Relaxed structures: MgS/Zn0.375Mg0.625S0.5625Te0.4375 on GaAs(110)

Each layer is strained to the substrate's lattice, and an alloy is one quasirandom cell.

Bulk Zn0.375Mg0.625S0.5625Te0.4375, strained in its (110) plane (10 Mg, 9 S, 7 Te and 6 Zn atoms), relaxed in r2SCAN+rVV10:
32
Lattice="7.9917 0 0 0 11.302 0 0 0 8.6331" pbc="T T T"
Mg 3.966 0.144 1.097
Zn 0.198 5.478 1.112
S 2.063 4.117 1.22
Te 5.95 4.153 1.173
S 2.004 9.988 1.158
S 6.014 10.053 1.198
Zn 3.812 5.643 1.285
Zn 0.052 11.268 1.29
Mg 5.833 8.459 3.045
S 0.081 1.408 3.131
S 3.9 7.041 3.135
S 3.909 1.431 3.193
Zn 5.998 2.539 3.187
Zn 1.995 2.822 3.19
Te 0.088 6.971 3.221
Mg 2.158 8.711 3.225
Mg 0.169 0.087 5.173
Mg 3.776 5.723 5.177
S 2.002 4.044 5.262
Te 5.963 4.083 5.26
Zn 0.151 5.464 5.339
S 2.071 9.938 5.336
Mg 3.835 0.292 5.361
Te 5.934 9.884 5.363
Mg 5.819 2.675 7.548
S 3.853 1.337 7.581
Mg 2.139 3.068 7.591
Te 0.097 6.893 7.551
Mg 1.984 8.891 7.58
Te 0.101 1.27 7.656
Te 3.94 6.982 7.666
Mg 6.049 8.673 7.823

A superlattice of the two layers (52 Mg, 50 S, 14 Te and 12 Zn atoms), relaxed in r2SCAN:
128
Lattice="7.9917 0 0 0 11.302 0 0 0 33.2141" pbc="T T T"
Mg 3.966 0.039 0.988
S 2.034 9.852 1.03
S 2.026 4.142 1.077
S 5.955 9.892 1.089
S 5.974 4.171 1.156
Mg 0.021 5.51 1.157
Mg 3.981 5.564 1.183
Mg 0.021 11.19 1.203
Mg 2.014 8.418 3.019
S 0.006 1.349 3.142
S 3.999 1.338 3.06
Mg 2.01 2.741 3.072
Mg 5.991 2.736 3.117
S 0.004 7.022 3.072
S 4.003 7.018 3.119
Mg 5.989 8.428 3.056
S 2.003 9.811 5.044
S 2.002 4.178 5.062
S 6.004 4.187 5.079
Mg 0.01 5.602 5.07
Mg 4 5.589 5.101
S 6.002 9.819 5.072
Mg 0.011 11.222 5.115
Mg 3.999 11.22 5.05
S 4.001 1.345 7.041
S 0.012 1.349 7.092
Mg 2.007 2.765 7.065
Mg 6.001 2.753 7.053
S 0.011 7.006 7.068
S 4.002 7.004 7.09
Mg 2.007 8.415 7.054
Mg 6.002 8.411 7.072
S 6.002 4.182 9.027
Mg 4.002 11.24 9.043
S 2.009 4.171 9.071
Mg 0.012 5.584 9.057
Mg 4.003 5.587 9.083
S 2.008 9.825 9.054
S 6.003 9.831 9.066
Mg 0.013 11.239 9.085
S 4.005 1.352 11.038
Mg 6.002 2.766 11.004
S 0.008 7.001 11.048
Mg 2.008 8.397 11.042
S 0.011 1.356 11.08
Mg 2.011 2.774 11.083
S 4.007 6.997 11.081
Mg 6.003 8.409 11.057
S 6.005 4.212 12.965
S 2.005 9.798 13.039
Mg 3.991 11.203 13.009
S 2.006 4.203 13.08
Mg 0.015 5.617 13.065
Mg 4.001 5.62 13.111
S 6.007 9.815 13.057
Mg 0.026 11.21 13.054
Mg 6.005 2.642 14.814
S 3.965 1.35 14.962
S 0.047 1.322 15.051
Mg 2.007 2.801 15.081
S 0.034 7.036 15.068
S 3.98 7.073 15.109
Mg 1.993 8.498 15.111
Mg 6.019 8.461 15.102
Zn 0.029 0.053 17.036
Mg 3.999 0.102 17.045
Te 5.967 4.229 17.009
Zn 0.163 5.631 16.953
Zn 3.849 5.747 17.046
S 1.976 10.022 17.046
S 6.046 10.029 17.006
S 2.038 4.244 17.084
S 0.069 1.476 18.928
S 3.909 7.116 18.949
Mg 5.861 8.524 18.91
Zn 5.988 2.621 19.042
Zn 1.98 2.915 19.044
S 3.895 1.503 19.064
Te 0.095 7.025 19.135
Mg 2.149 8.778 19.134
Mg 0.143 0.182 20.991
Mg 3.784 5.776 20.982
S 2.006 4.104 21.13
Te 5.954 4.121 21.149
Zn 0.141 5.5 21.245
S 2.047 10.037 21.212
Te 5.913 9.979 21.202
Mg 3.817 0.384 21.253
Te 0.074 6.961 23.43
Mg 1.967 8.947 23.428
Te 0.098 1.338 23.492
S 3.849 1.406 23.477
Mg 5.816 2.737 23.466
Mg 2.137 3.131 23.451
Te 3.92 7.038 23.468
Mg 6.019 8.734 23.636
Mg 3.943 0.19 25.614
Zn 0.191 5.555 25.63
S 5.995 10.104 25.649
Zn 0.038 0.011 25.749
S 2.055 4.189 25.698
Te 5.942 4.227 25.714
Zn 3.803 5.722 25.738
S 1.99 10.027 25.652
Mg 5.845 8.531 27.504
S 0.059 1.458 27.59
S 3.901 7.124 27.588
S 3.887 1.472 27.707
Zn 5.971 2.585 27.716
Zn 1.977 2.865 27.653
Te 0.087 7.033 27.749
Mg 2.153 8.789 27.752
Mg 3.803 5.713 29.558
Mg 0.138 0.182 29.654
S 1.998 4.077 29.719
Te 5.956 4.062 29.849
Zn 0.128 5.471 29.833
Te 5.915 9.972 29.815
S 2.064 10.056 29.846
Mg 3.848 0.407 29.93
Mg 2.136 3.108 32.047
Te 0.06 6.915 32.025
Te 3.931 6.943 32.023
Mg 1.983 8.851 31.993
Te 0.065 1.362 32.127
S 3.914 1.442 32.167
Mg 6 8.657 32.206
Mg 5.842 2.876 32.32
